Relaxed structures from a DFT study of aniline adsorbed on hydroxylated wurtzite ZnO(10-10), with 3.0 terminal OH, 3.0 bridging OH and 3.0 H2O per nm²

They can include metastable forms and reference structures, such as a clean host or a free molecule. Learned potentials proposed many of the starting structures, and made any amorphous part.

A slab (C6H39NO80Zn64), relaxed in r2SCAN+rVV10 with the first 88 atoms held:
190
Lattice="12.9027 0 0 0 10.3924 0 0 0 35" pbc="T T F"
H 1.854 4.167 5.003
H 8.318 4.17 5.008
H 1.847 9.373 5
H 8.319 9.37 5.009
H 6.069 4.037 5.57
H 12.515 4.037 5.569
H 6.075 9.238 5.571
H 12.517 9.236 5.568
O 1.286 4.003 5.761
O 5.088 4.026 5.765
O 7.744 4.007 5.762
O 11.533 4.026 5.764
O 1.282 9.206 5.76
O 5.092 9.226 5.764
O 7.747 9.205 5.763
O 11.533 9.224 5.76
H 4.942 3.122 6.176
H 11.389 3.121 6.174
H 4.946 8.321 6.171
H 11.388 8.32 6.169
H 1.544 2.453 6.562
H 7.999 2.456 6.565
H 1.546 7.647 6.561
H 8.002 7.651 6.565
O 4.84 1.925 7.349
O 11.291 1.925 7.347
Zn 1.596 5.087 7.326
Zn 8.048 5.091 7.327
O 4.841 7.121 7.347
O 11.292 7.121 7.347
Zn 1.595 10.286 7.326
Zn 8.048 10.287 7.33
Zn 4.858 0.016 7.388
Zn 11.307 0.016 7.384
O 1.598 1.899 7.387
O 8.049 1.902 7.389
Zn 4.857 5.213 7.388
Zn 11.308 5.212 7.388
O 1.599 7.095 7.386
O 8.051 7.097 7.39
Zn 3.285 2.573 8.286
Zn 6.37 2.577 8.334
Zn 9.738 2.574 8.288
Zn 12.822 2.575 8.333
O 3.223 4.545 8.29
O 9.675 4.546 8.292
Zn 3.287 7.769 8.285
Zn 6.372 7.772 8.333
Zn 9.739 7.77 8.288
Zn 12.823 7.772 8.332
O 3.223 9.742 8.289
O 9.676 9.742 8.292
O 0.008 4.541 8.365
O 6.46 4.542 8.366
O 0.007 9.737 8.365
O 6.46 9.737 8.367
O 3.217 1.942 10.145
O 9.669 1.943 10.146
O 3.217 7.139 10.144
O 9.669 7.139 10.147
O 0 1.941 10.18
O 6.451 1.942 10.181
Zn 0.002 5.164 10.217
Zn 3.221 5.161 10.169
Zn 6.453 5.164 10.218
Zn 9.673 5.161 10.171
O 0 7.138 10.18
O 6.451 7.138 10.181
Zn 0.001 10.359 10.217
Zn 3.221 10.357 10.169
Zn 6.452 10.36 10.218
Zn 9.673 10.357 10.171
Zn 1.617 2.58 11.08
Zn 4.825 2.575 11.082
Zn 8.068 2.58 11.08
Zn 11.278 2.576 11.082
O 1.624 4.546 11.136
O 4.824 4.545 11.131
O 8.075 4.546 11.136
O 11.277 4.545 11.132
Zn 1.617 7.777 11.079
Zn 4.826 7.771 11.081
Zn 8.068 7.777 11.08
Zn 11.279 7.772 11.082
O 1.623 9.742 11.136
O 4.824 9.74 11.131
O 8.075 9.743 11.136
O 11.276 9.74 11.132
O 1.6 1.962 12.957
O 4.844 1.957 12.955
O 8.061 1.962 12.95
O 11.308 1.964 12.967
Zn 1.609 5.185 12.992
Zn 4.841 5.185 12.981
Zn 8.062 5.193 12.987
Zn 11.292 5.181 12.982
O 1.599 7.158 12.952
O 4.843 7.157 12.952
O 8.047 7.161 12.952
O 11.291 7.153 12.953
Zn 1.613 10.386 12.991
Zn 4.829 10.377 12.991
Zn 8.049 10.386 12.989
Zn 11.287 10.386 12.979
Zn 0.011 2.57 13.944
Zn 3.221 2.568 13.888
Zn 6.455 2.584 13.9
Zn 9.677 2.587 13.877
O 3.227 4.542 13.888
O 12.9 4.545 13.918
O 6.457 4.561 13.921
O 9.673 4.559 13.906
Zn 3.22 7.795 13.865
Zn 6.446 7.779 13.914
Zn 9.668 7.776 13.874
Zn 12.897 7.782 13.904
O 9.668 9.749 13.893
O 3.215 9.766 13.935
O 6.446 9.756 13.931
O 12.899 9.76 13.919
O 3.22 1.948 15.742
O 9.687 1.961 15.726
Zn 3.32 5.2 15.725
O 3.239 7.162 15.703
O 9.657 7.156 15.724
Zn 9.733 10.387 15.73
O 0.049 1.963 15.848
O 6.47 1.961 15.77
Zn 6.392 5.201 15.776
Zn 9.752 5.189 15.753
Zn 12.81 5.187 15.77
O 6.445 7.173 15.792
O 12.871 7.158 15.774
Zn 3.267 10.378 15.809
Zn 6.361 10.384 15.792
Zn 12.837 10.38 15.775
O 1.615 4.584 16.619
Zn 8.084 2.506 16.749
Zn 4.846 2.645 16.669
Zn 11.287 2.627 16.719
O 8.071 4.513 16.69
O 11.278 4.535 16.745
O 4.844 4.55 16.716
Zn 1.623 7.652 16.715
Zn 4.816 7.841 16.714
Zn 11.261 7.829 16.696
O 1.587 9.659 16.685
O 8.064 9.716 16.687
O 11.272 9.743 16.722
Zn 1.664 2.578 16.784
Zn 8.069 7.711 16.756
O 4.824 9.751 16.769
H 1.673 5.141 17.452
H 8.117 5.064 17.515
H 8.116 10.276 17.508
H 1.385 9.931 17.636
H 11.129 0.494 17.818
H 4.749 5.745 17.905
H 11.177 5.751 17.93
H 4.739 0.599 17.953
O 8.381 1.425 18.319
O 11.028 1.381 18.306
O 4.719 1.519 18.343
O 1.959 6.562 18.268
O 4.596 6.643 18.323
O 8.371 6.63 18.325
O 11.012 6.655 18.328
H 10.049 1.424 18.512
H 3.603 6.644 18.491
H 10.025 6.658 18.506
H 3.76 1.728 18.581
O 2.222 2.25 18.601
H 7.782 1.582 19.054
H 2.136 3.039 19.144
H 1.464 6.787 19.064
H 7.791 6.788 19.074
H 1.361 0.83 19.23
N 0.843 10.332 19.204
H 12.749 0.112 19.251
H 3.34 10.002 20.011
C 1.297 9.333 20.074
H 12.274 8.398 20.295
C 2.656 9.252 20.394
C 0.423 8.356 20.558
C 3.124 8.215 21.188
C 0.902 7.324 21.357
H 4.181 8.161 21.419
H 0.21 6.575 21.724
C 2.254 7.245 21.676
H 2.624 6.437 22.294

A slab (C6H39NO80Zn64), relaxed in r2SCAN+rVV10 with the first 88 atoms held:
190
Lattice="12.9027 0 0 0 10.3924 0 0 0 35" pbc="T T F"
H 1.854 4.167 5.003
H 8.318 4.17 5.008
H 1.847 9.373 5
H 8.319 9.37 5.009
H 6.069 4.037 5.57
H 12.515 4.037 5.569
H 6.075 9.238 5.571
H 12.517 9.236 5.568
O 1.286 4.003 5.761
O 5.088 4.026 5.765
O 7.744 4.007 5.762
O 11.533 4.026 5.764
O 1.282 9.206 5.76
O 5.092 9.226 5.764
O 7.747 9.205 5.763
O 11.533 9.224 5.76
H 4.942 3.122 6.176
H 11.389 3.121 6.174
H 4.946 8.321 6.171
H 11.388 8.32 6.169
H 1.544 2.453 6.562
H 7.999 2.456 6.565
H 1.546 7.647 6.561
H 8.002 7.651 6.565
O 4.84 1.925 7.349
O 11.291 1.925 7.347
Zn 1.596 5.087 7.326
Zn 8.048 5.091 7.327
O 4.841 7.121 7.347
O 11.292 7.121 7.347
Zn 1.595 10.286 7.326
Zn 8.048 10.287 7.33
Zn 4.858 0.016 7.388
Zn 11.307 0.016 7.384
O 1.598 1.899 7.387
O 8.049 1.902 7.389
Zn 4.857 5.213 7.388
Zn 11.308 5.212 7.388
O 1.599 7.095 7.386
O 8.051 7.097 7.39
Zn 3.285 2.573 8.286
Zn 6.37 2.577 8.334
Zn 9.738 2.574 8.288
Zn 12.822 2.575 8.333
O 3.223 4.545 8.29
O 9.675 4.546 8.292
Zn 3.287 7.769 8.285
Zn 6.372 7.772 8.333
Zn 9.739 7.77 8.288
Zn 12.823 7.772 8.332
O 3.223 9.742 8.289
O 9.676 9.742 8.292
O 0.008 4.541 8.365
O 6.46 4.542 8.366
O 0.007 9.737 8.365
O 6.46 9.737 8.367
O 3.217 1.942 10.145
O 9.669 1.943 10.146
O 3.217 7.139 10.144
O 9.669 7.139 10.147
O 0 1.941 10.18
O 6.451 1.942 10.181
Zn 0.002 5.164 10.217
Zn 3.221 5.161 10.169
Zn 6.453 5.164 10.218
Zn 9.673 5.161 10.171
O 0 7.138 10.18
O 6.451 7.138 10.181
Zn 0.001 10.359 10.217
Zn 3.221 10.357 10.169
Zn 6.452 10.36 10.218
Zn 9.673 10.357 10.171
Zn 1.617 2.58 11.08
Zn 4.825 2.575 11.082
Zn 8.068 2.58 11.08
Zn 11.278 2.576 11.082
O 1.624 4.546 11.136
O 4.824 4.545 11.131
O 8.075 4.546 11.136
O 11.277 4.545 11.132
Zn 1.617 7.777 11.079
Zn 4.826 7.771 11.081
Zn 8.068 7.777 11.08
Zn 11.279 7.772 11.082
O 1.623 9.742 11.136
O 4.824 9.74 11.131
O 8.075 9.743 11.136
O 11.276 9.74 11.132
O 1.609 7.159 12.949
O 1.594 1.965 12.952
O 4.838 1.957 12.953
O 8.048 1.962 12.953
O 11.293 1.962 12.952
Zn 1.596 5.19 12.988
Zn 4.835 5.19 12.978
Zn 8.064 5.191 12.991
Zn 11.28 5.182 12.992
O 4.856 7.161 12.967
O 8.05 7.159 12.957
O 11.295 7.154 12.955
Zn 1.609 10.39 12.986
Zn 4.839 10.377 12.981
Zn 8.059 10.382 12.992
Zn 11.292 10.381 12.981
Zn 3.215 2.58 13.873
Zn 6.444 2.586 13.904
Zn 9.67 2.599 13.866
Zn 12.896 2.584 13.914
O 3.216 4.553 13.892
O 6.447 4.565 13.919
O 9.666 4.571 13.935
O 12.896 4.56 13.931
Zn 0.003 7.78 13.9
Zn 3.224 7.784 13.876
Zn 6.462 7.767 13.945
Zn 9.671 7.766 13.889
O 6.447 9.742 13.917
O 9.677 9.739 13.889
O 0.004 9.758 13.922
O 3.22 9.755 13.905
Zn 9.77 0.006 15.725
O 3.203 1.96 15.723
O 9.686 1.968 15.704
Zn 3.279 5.191 15.728
O 9.67 7.145 15.743
O 3.234 7.157 15.725
Zn 12.841 0.006 15.777
O 6.417 1.964 15.775
O 12.893 1.977 15.792
Zn 6.384 5.185 15.774
Zn 9.717 5.183 15.808
Zn 12.81 5.189 15.792
O 0.017 7.158 15.77
O 6.5 7.16 15.85
Zn 3.298 10.386 15.752
Zn 6.356 10.386 15.769
O 8.063 9.784 16.618
Zn 8.071 2.459 16.717
Zn 4.806 2.633 16.697
Zn 11.264 2.646 16.714
O 1.611 4.521 16.687
O 4.818 4.547 16.72
O 8.037 4.466 16.685
Zn 1.631 7.702 16.749
Zn 4.834 7.823 16.717
Zn 11.296 7.842 16.67
O 1.617 9.71 16.689
O 4.824 9.731 16.743
O 11.293 9.748 16.718
Zn 1.614 2.515 16.755
O 11.273 4.556 16.769
Zn 8.116 7.778 16.786
H 8.121 10.341 17.45
H 1.663 5.081 17.508
H 1.663 10.261 17.514
H 7.834 4.75 17.634
H 4.67 5.688 17.812
H 4.719 0.552 17.926
H 11.196 0.552 17.908
H 11.192 5.796 17.957
O 1.915 1.434 18.324
O 8.406 1.369 18.27
O 11.04 1.45 18.325
O 4.554 1.456 18.325
O 1.927 6.621 18.319
O 4.573 6.574 18.302
O 11.176 6.717 18.345
H 3.566 1.459 18.503
H 10.047 1.451 18.491
H 3.593 6.62 18.511
H 10.219 6.931 18.585
O 8.688 7.47 18.602
H 1.335 1.593 19.074
H 7.903 1.589 19.062
H 1.327 6.778 19.053
H 8.611 8.266 19.135
N 7.282 5.175 19.189
H 6.29 5.381 19.21
H 7.825 6.05 19.236
C 7.676 4.156 20.063
H 9.735 4.775 20.101
H 5.72 3.265 20.181
C 9.016 4.037 20.443
C 6.757 3.194 20.492
C 9.423 2.978 21.242
C 7.175 2.139 21.295
H 10.466 2.895 21.521
H 6.449 1.401 21.617
C 8.508 2.023 21.675
H 8.831 1.198 22.297

A slab (C6H39NO80Zn64), relaxed in r2SCAN+rVV10 with the first 88 atoms held:
190
Lattice="12.9027 0 0 0 10.3924 0 0 0 35" pbc="T T F"
H 1.854 4.167 5.003
H 8.318 4.17 5.008
H 1.847 9.373 5
H 8.319 9.37 5.009
H 6.069 4.037 5.57
H 12.515 4.037 5.569
H 6.075 9.238 5.571
H 12.517 9.236 5.568
O 1.286 4.003 5.761
O 5.088 4.026 5.765
O 7.744 4.007 5.762
O 11.533 4.026 5.764
O 1.282 9.206 5.76
O 5.092 9.226 5.764
O 7.747 9.205 5.763
O 11.533 9.224 5.76
H 4.942 3.122 6.176
H 11.389 3.121 6.174
H 4.946 8.321 6.171
H 11.388 8.32 6.169
H 1.544 2.453 6.562
H 7.999 2.456 6.565
H 1.546 7.647 6.561
H 8.002 7.651 6.565
O 4.84 1.925 7.349
O 11.291 1.925 7.347
Zn 1.596 5.087 7.326
Zn 8.048 5.091 7.327
O 4.841 7.121 7.347
O 11.292 7.121 7.347
Zn 1.595 10.286 7.326
Zn 8.048 10.287 7.33
Zn 4.858 0.016 7.388
Zn 11.307 0.016 7.384
O 1.598 1.899 7.387
O 8.049 1.902 7.389
Zn 4.857 5.213 7.388
Zn 11.308 5.212 7.388
O 1.599 7.095 7.386
O 8.051 7.097 7.39
Zn 3.285 2.573 8.286
Zn 6.37 2.577 8.334
Zn 9.738 2.574 8.288
Zn 12.822 2.575 8.333
O 3.223 4.545 8.29
O 9.675 4.546 8.292
Zn 3.287 7.769 8.285
Zn 6.372 7.772 8.333
Zn 9.739 7.77 8.288
Zn 12.823 7.772 8.332
O 3.223 9.742 8.289
O 9.676 9.742 8.292
O 0.008 4.541 8.365
O 6.46 4.542 8.366
O 0.007 9.737 8.365
O 6.46 9.737 8.367
O 3.217 1.942 10.145
O 9.669 1.943 10.146
O 3.217 7.139 10.144
O 9.669 7.139 10.147
O 0 1.941 10.18
O 6.451 1.942 10.181
Zn 0.002 5.164 10.217
Zn 3.221 5.161 10.169
Zn 6.453 5.164 10.218
Zn 9.673 5.161 10.171
O 0 7.138 10.18
O 6.451 7.138 10.181
Zn 0.001 10.359 10.217
Zn 3.221 10.357 10.169
Zn 6.452 10.36 10.218
Zn 9.673 10.357 10.171
Zn 1.617 2.58 11.08
Zn 4.825 2.575 11.082
Zn 8.068 2.58 11.08
Zn 11.278 2.576 11.082
O 1.624 4.546 11.136
O 4.824 4.545 11.131
O 8.075 4.546 11.136
O 11.277 4.545 11.132
Zn 1.617 7.777 11.079
Zn 4.826 7.771 11.081
Zn 8.068 7.777 11.08
Zn 11.279 7.772 11.082
O 1.623 9.742 11.136
O 4.824 9.74 11.131
O 8.075 9.743 11.136
O 11.276 9.74 11.132
O 1.596 1.961 12.953
O 4.841 1.96 12.955
O 8.052 1.965 12.953
O 11.298 1.962 12.959
Zn 1.606 5.19 12.989
Zn 4.839 5.185 12.982
Zn 8.056 5.192 12.986
Zn 11.295 5.183 12.984
O 1.597 7.159 12.952
O 4.843 7.157 12.956
O 8.051 7.161 12.953
O 11.295 7.156 12.957
Zn 1.607 10.384 12.992
Zn 4.84 10.38 12.983
Zn 8.062 10.389 12.988
Zn 11.295 10.382 12.984
Zn 0.002 2.575 13.927
Zn 3.215 2.58 13.881
Zn 6.447 2.583 13.909
Zn 9.672 2.582 13.878
O 0.002 4.554 13.93
O 3.221 4.554 13.897
O 6.452 4.561 13.927
O 9.671 4.555 13.894
Zn 3.217 7.782 13.875
Zn 6.449 7.777 13.915
Zn 9.67 7.785 13.874
Zn 12.901 7.777 13.918
O -0.001 9.755 13.933
O 3.223 9.753 13.9
O 6.456 9.754 13.921
O 9.675 9.758 13.906
Zn 3.3 0.002 15.749
O 3.208 1.967 15.727
O 9.67 1.965 15.73
Zn 3.309 5.185 15.741
Zn 9.735 5.2 15.73
O 3.212 7.146 15.719
O 9.665 7.165 15.724
Zn 9.759 -0.001 15.752
O 6.446 1.967 15.784
O 12.899 1.968 15.81
Zn 6.377 5.188 15.787
Zn 12.831 5.179 15.788
O 6.449 7.16 15.793
O 12.896 7.151 15.792
Zn 6.385 10.387 15.776
Zn 12.838 10.385 15.797
Zn 8.069 2.513 16.744
Zn 4.814 2.63 16.704
Zn 11.276 2.64 16.712
O 1.633 4.505 16.676
O 4.832 4.542 16.742
O 8.067 4.52 16.689
O 11.262 4.553 16.724
Zn 1.624 7.707 16.746
Zn 4.813 7.829 16.693
Zn 11.272 7.837 16.7
O 1.62 9.7 16.667
O 4.839 9.734 16.72
O 8.072 9.714 16.688
Zn 1.618 2.494 16.808
Zn 8.073 7.708 16.757
O 11.284 9.746 16.752
H 1.646 4.992 17.527
H 8.12 5.074 17.512
H 1.698 10.273 17.491
H 8.114 10.267 17.511
H 11.155 5.722 17.838
H 4.786 0.541 17.906
H 11.164 0.567 17.948
H 4.704 5.737 17.907
O 2.005 1.304 18.27
O 4.634 1.44 18.322
O 8.36 1.438 18.322
O 10.985 1.468 18.348
O 4.561 6.643 18.318
O 8.387 6.627 18.325
O 11.045 6.613 18.306
O 1.891 6.698 18.371
H 3.642 1.424 18.497
H 9.991 1.464 18.503
H 10.066 6.645 18.511
H 3.576 6.677 18.496
H 1.537 1.473 19.097
H 7.767 1.593 19.063
H 7.814 6.792 19.078
H 1.453 7.07 19.142
H 0.087 4.993 19.206
N 12.894 3.998 19.353
H 11.93 3.719 19.457
H 2.439 4.861 19.902
C 0.876 3.427 20.259
C 2.163 3.952 20.427
H 12.441 1.833 20.8
C 0.531 2.248 20.935
C 3.082 3.301 21.236
H 4.077 3.716 21.342
C 1.463 1.609 21.744
C 2.745 2.123 21.897
H 1.179 0.696 22.256
H 3.469 1.616 22.521

A slab (C6H39NO80Zn64), relaxed in r2SCAN+rVV10 with the first 88 atoms held:
190
Lattice="12.9027 0 0 0 10.3924 0 0 0 35" pbc="T T F"
H 1.854 4.167 5.003
H 8.318 4.17 5.008
H 1.847 9.373 5
H 8.319 9.37 5.009
H 6.069 4.037 5.57
H 12.515 4.037 5.569
H 6.075 9.238 5.571
H 12.517 9.236 5.568
O 1.286 4.003 5.761
O 5.088 4.026 5.765
O 7.744 4.007 5.762
O 11.533 4.026 5.764
O 1.282 9.206 5.76
O 5.092 9.226 5.764
O 7.747 9.205 5.763
O 11.533 9.224 5.76
H 4.942 3.122 6.176
H 11.389 3.121 6.174
H 4.946 8.321 6.171
H 11.388 8.32 6.169
H 1.544 2.453 6.562
H 7.999 2.456 6.565
H 1.546 7.647 6.561
H 8.002 7.651 6.565
O 4.84 1.925 7.349
O 11.291 1.925 7.347
Zn 1.596 5.087 7.326
Zn 8.048 5.091 7.327
O 4.841 7.121 7.347
O 11.292 7.121 7.347
Zn 1.595 10.286 7.326
Zn 8.048 10.287 7.33
Zn 4.858 0.016 7.388
Zn 11.307 0.016 7.384
O 1.598 1.899 7.387
O 8.049 1.902 7.389
Zn 4.857 5.213 7.388
Zn 11.308 5.212 7.388
O 1.599 7.095 7.386
O 8.051 7.097 7.39
Zn 3.285 2.573 8.286
Zn 6.37 2.577 8.334
Zn 9.738 2.574 8.288
Zn 12.822 2.575 8.333
O 3.223 4.545 8.29
O 9.675 4.546 8.292
Zn 3.287 7.769 8.285
Zn 6.372 7.772 8.333
Zn 9.739 7.77 8.288
Zn 12.823 7.772 8.332
O 3.223 9.742 8.289
O 9.676 9.742 8.292
O 0.008 4.541 8.365
O 6.46 4.542 8.366
O 0.007 9.737 8.365
O 6.46 9.737 8.367
O 3.217 1.942 10.145
O 9.669 1.943 10.146
O 3.217 7.139 10.144
O 9.669 7.139 10.147
O 0 1.941 10.18
O 6.451 1.942 10.181
Zn 0.002 5.164 10.217
Zn 3.221 5.161 10.169
Zn 6.453 5.164 10.218
Zn 9.673 5.161 10.171
O 0 7.138 10.18
O 6.451 7.138 10.181
Zn 0.001 10.359 10.217
Zn 3.221 10.357 10.169
Zn 6.452 10.36 10.218
Zn 9.673 10.357 10.171
Zn 1.617 2.58 11.08
Zn 4.825 2.575 11.082
Zn 8.068 2.58 11.08
Zn 11.278 2.576 11.082
O 1.624 4.546 11.136
O 4.824 4.545 11.131
O 8.075 4.546 11.136
O 11.277 4.545 11.132
Zn 1.617 7.777 11.079
Zn 4.826 7.771 11.081
Zn 8.068 7.777 11.08
Zn 11.279 7.772 11.082
O 1.623 9.742 11.136
O 4.824 9.74 11.131
O 8.075 9.743 11.136
O 11.276 9.74 11.132
O 1.601 7.158 12.95
O 1.601 1.963 12.952
O 4.848 1.961 12.959
O 8.044 1.961 12.953
O 11.292 1.958 12.952
Zn 1.609 5.189 12.987
Zn 4.848 5.183 12.985
Zn 8.056 5.19 12.991
Zn 11.287 5.183 12.985
O 4.85 7.155 12.959
O 8.044 7.159 12.953
O 11.29 7.154 12.953
Zn 1.609 10.387 12.986
Zn 4.848 10.38 12.983
Zn 8.056 10.384 12.992
Zn 11.288 10.378 12.984
Zn 3.22 2.584 13.872
Zn 6.453 2.579 13.928
Zn 9.667 2.583 13.873
Zn 12.897 2.579 13.907
O 0.002 4.555 13.918
O 3.225 4.556 13.901
O 6.454 4.559 13.943
O 9.669 4.556 13.905
Zn 3.221 7.777 13.869
Zn 6.453 7.774 13.931
Zn 9.665 7.777 13.878
Zn 12.898 7.776 13.904
O 9.671 9.749 13.9
O 0.004 9.752 13.917
O 3.225 9.75 13.897
O 6.451 9.754 13.941
O 3.212 1.956 15.722
O 9.665 1.958 15.713
Zn 3.301 5.195 15.743
O 9.66 7.149 15.72
O 3.215 7.16 15.721
Zn 3.297 10.383 15.736
Zn 9.75 10.386 15.75
O 6.446 1.963 15.809
O 12.898 1.959 15.781
Zn 6.389 5.191 15.804
Zn 9.748 5.186 15.756
Zn 12.828 5.183 15.775
O 6.45 7.166 15.815
O 12.897 7.154 15.776
Zn 6.393 10.379 15.805
Zn 12.829 10.381 15.774
Zn 1.613 2.51 16.74
Zn 4.812 2.635 16.693
Zn 11.265 2.622 16.7
O 1.619 4.514 16.68
O 4.827 4.543 16.742
O 8.069 4.509 16.71
O 11.287 4.531 16.725
Zn 1.612 7.701 16.74
Zn 4.815 7.832 16.707
Zn 11.267 7.822 16.693
O 1.618 9.708 16.681
O 8.073 9.707 16.693
O 11.288 9.729 16.721
Zn 8.084 2.499 16.779
Zn 8.086 7.71 16.789
O 4.823 9.748 16.752
H 1.657 5.068 17.505
H 8.129 5.055 17.538
H 1.66 10.256 17.506
H 8.159 10.289 17.507
H 4.674 0.527 17.865
H 11.213 0.542 17.918
H 4.686 5.73 17.897
H 11.215 5.737 17.909
O 1.915 1.434 18.318
O 4.521 1.421 18.318
O 8.453 1.382 18.289
O 11.056 1.444 18.322
O 1.894 6.621 18.315
O 4.523 6.631 18.313
O 8.445 6.621 18.332
O 11.069 6.641 18.316
H 3.523 1.443 18.48
H 10.058 1.438 18.49
H 3.534 6.642 18.488
H 10.074 6.65 18.49
H 7.864 1.438 19.066
H 1.34 1.599 19.069
H 1.307 6.785 19.058
H 7.999 6.9 19.14
H 5.397 9.36 19.546
H 5.742 1.297 19.955
H 5.916 7.055 20.186
C 6.188 9.166 20.265
N 6.614 1.161 20.458
C 6.49 7.86 20.629
C 6.881 10.235 20.84
H 6.754 1.844 21.186
C 7.501 7.595 21.549
H 7.733 6.575 21.831
C 7.899 9.964 21.761
C 8.204 8.658 22.107
H 8.456 0.396 22.195
H 8.998 8.469 22.82

A slab (C6H39NO80Zn64), relaxed in r2SCAN+rVV10 with the first 88 atoms held:
190
Lattice="12.9027 0 0 0 10.3924 0 0 0 35" pbc="T T F"
H 1.854 4.167 5.003
H 8.318 4.17 5.008
H 1.847 9.373 5
H 8.319 9.37 5.009
H 6.069 4.037 5.57
H 12.515 4.037 5.569
H 6.075 9.238 5.571
H 12.517 9.236 5.568
O 1.286 4.003 5.761
O 5.088 4.026 5.765
O 7.744 4.007 5.762
O 11.533 4.026 5.764
O 1.282 9.206 5.76
O 5.092 9.226 5.764
O 7.747 9.205 5.763
O 11.533 9.224 5.76
H 4.942 3.122 6.176
H 11.389 3.121 6.174
H 4.946 8.321 6.171
H 11.388 8.32 6.169
H 1.544 2.453 6.562
H 7.999 2.456 6.565
H 1.546 7.647 6.561
H 8.002 7.651 6.565
O 4.84 1.925 7.349
O 11.291 1.925 7.347
Zn 1.596 5.087 7.326
Zn 8.048 5.091 7.327
O 4.841 7.121 7.347
O 11.292 7.121 7.347
Zn 1.595 10.286 7.326
Zn 8.048 10.287 7.33
Zn 4.858 0.016 7.388
Zn 11.307 0.016 7.384
O 1.598 1.899 7.387
O 8.049 1.902 7.389
Zn 4.857 5.213 7.388
Zn 11.308 5.212 7.388
O 1.599 7.095 7.386
O 8.051 7.097 7.39
Zn 3.285 2.573 8.286
Zn 6.37 2.577 8.334
Zn 9.738 2.574 8.288
Zn 12.822 2.575 8.333
O 3.223 4.545 8.29
O 9.675 4.546 8.292
Zn 3.287 7.769 8.285
Zn 6.372 7.772 8.333
Zn 9.739 7.77 8.288
Zn 12.823 7.772 8.332
O 3.223 9.742 8.289
O 9.676 9.742 8.292
O 0.008 4.541 8.365
O 6.46 4.542 8.366
O 0.007 9.737 8.365
O 6.46 9.737 8.367
O 3.217 1.942 10.145
O 9.669 1.943 10.146
O 3.217 7.139 10.144
O 9.669 7.139 10.147
O 0 1.941 10.18
O 6.451 1.942 10.181
Zn 0.002 5.164 10.217
Zn 3.221 5.161 10.169
Zn 6.453 5.164 10.218
Zn 9.673 5.161 10.171
O 0 7.138 10.18
O 6.451 7.138 10.181
Zn 0.001 10.359 10.217
Zn 3.221 10.357 10.169
Zn 6.452 10.36 10.218
Zn 9.673 10.357 10.171
Zn 1.617 2.58 11.08
Zn 4.825 2.575 11.082
Zn 8.068 2.58 11.08
Zn 11.278 2.576 11.082
O 1.624 4.546 11.136
O 4.824 4.545 11.131
O 8.075 4.546 11.136
O 11.277 4.545 11.132
Zn 1.617 7.777 11.079
Zn 4.826 7.771 11.081
Zn 8.068 7.777 11.08
Zn 11.279 7.772 11.082
O 1.623 9.742 11.136
O 4.824 9.74 11.131
O 8.075 9.743 11.136
O 11.276 9.74 11.132
O 1.593 1.962 12.949
O 8.053 1.961 12.948
O 4.835 1.959 12.956
O 11.291 1.96 12.956
Zn 1.613 5.191 12.992
Zn 4.832 5.187 12.984
Zn 8.063 5.193 12.986
Zn 11.294 5.183 12.982
O 1.602 7.16 12.956
O 4.835 7.158 12.963
O 8.04 7.161 12.958
O 11.285 7.155 12.953
Zn 1.607 10.386 12.988
Zn 4.834 10.375 12.986
Zn 8.061 10.385 12.987
Zn 11.289 10.381 12.984
Zn 3.208 2.6 13.864
Zn 6.451 2.585 13.895
Zn 9.668 2.582 13.88
Zn 12.897 2.576 13.917
O 0.003 4.553 13.92
O 3.222 4.572 13.929
O 6.451 4.563 13.914
O 9.675 4.554 13.898
Zn 3.216 7.767 13.903
Zn 6.44 7.772 13.929
Zn 9.662 7.78 13.878
Zn 12.895 7.782 13.9
O 3.214 9.74 13.899
O 6.454 9.746 13.914
O -0.001 9.759 13.929
O 9.672 9.751 13.905
O 9.659 1.949 15.725
O 3.178 1.959 15.704
Zn 9.755 5.196 15.742
O 9.647 7.16 15.727
Zn 3.284 10.389 15.738
O 6.459 1.956 15.762
O 12.887 1.963 15.796
Zn 3.306 5.195 15.796
Zn 6.383 5.192 15.769
Zn 12.835 5.185 15.775
O 3.212 7.16 15.772
O 6.413 7.166 15.822
O 12.875 7.159 15.767
Zn 6.398 10.377 15.77
Zn 9.745 10.377 15.754
Zn 12.826 10.384 15.789
Zn 4.808 2.593 16.622
O 8.073 4.5 16.65
Zn 11.255 2.632 16.699
O 1.613 4.519 16.695
O 4.85 4.506 16.721
O 11.285 4.542 16.729
Zn 11.256 7.826 16.695
Zn 4.8 7.858 16.742
O 1.612 9.708 16.696
O 8.068 9.691 16.697
O 11.28 9.735 16.743
O 4.833 9.783 16.7
Zn 1.608 2.518 16.762
Zn 8.065 2.503 16.756
Zn 1.585 7.701 16.756
Zn 8.057 7.684 16.784
H 8.14 5.041 17.481
H 1.622 5.099 17.512
H 1.669 10.264 17.517
H 8.107 10.256 17.516
H 11.163 0.541 17.913
H 4.753 0.575 17.918
H 11.203 5.728 17.892
H 5.475 4.692 18.195
O 1.929 1.437 18.326
O 8.346 1.41 18.32
O 11.015 1.444 18.326
O 4.596 1.489 18.302
O 1.709 6.598 18.329
O 8.424 6.591 18.322
O 11.069 6.628 18.32
H 3.619 1.483 18.511
H 10.035 1.454 18.522
H 10.093 6.63 18.54
H 3.471 6.991 18.723
N 4.45 7.326 18.704
H 0.961 6.681 18.928
H 7.73 1.554 19.044
O 5.966 4.905 19.049
H 7.739 6.415 18.975
H 5.052 6.531 18.957
H 1.349 1.597 19.075
H 6.769 8.329 19.559
C 4.62 8.415 19.615
H 5.667 4.253 19.688
H 2.515 8.754 19.831
C 5.9 8.832 19.972
C 3.508 9.081 20.121
C 6.061 9.89 20.857
C 3.679 10.143 21
H 7.062 10.197 21.14
C 4.952 0.156 21.378
H 2.807 0.26 21.394
H 5.081 0.981 22.067
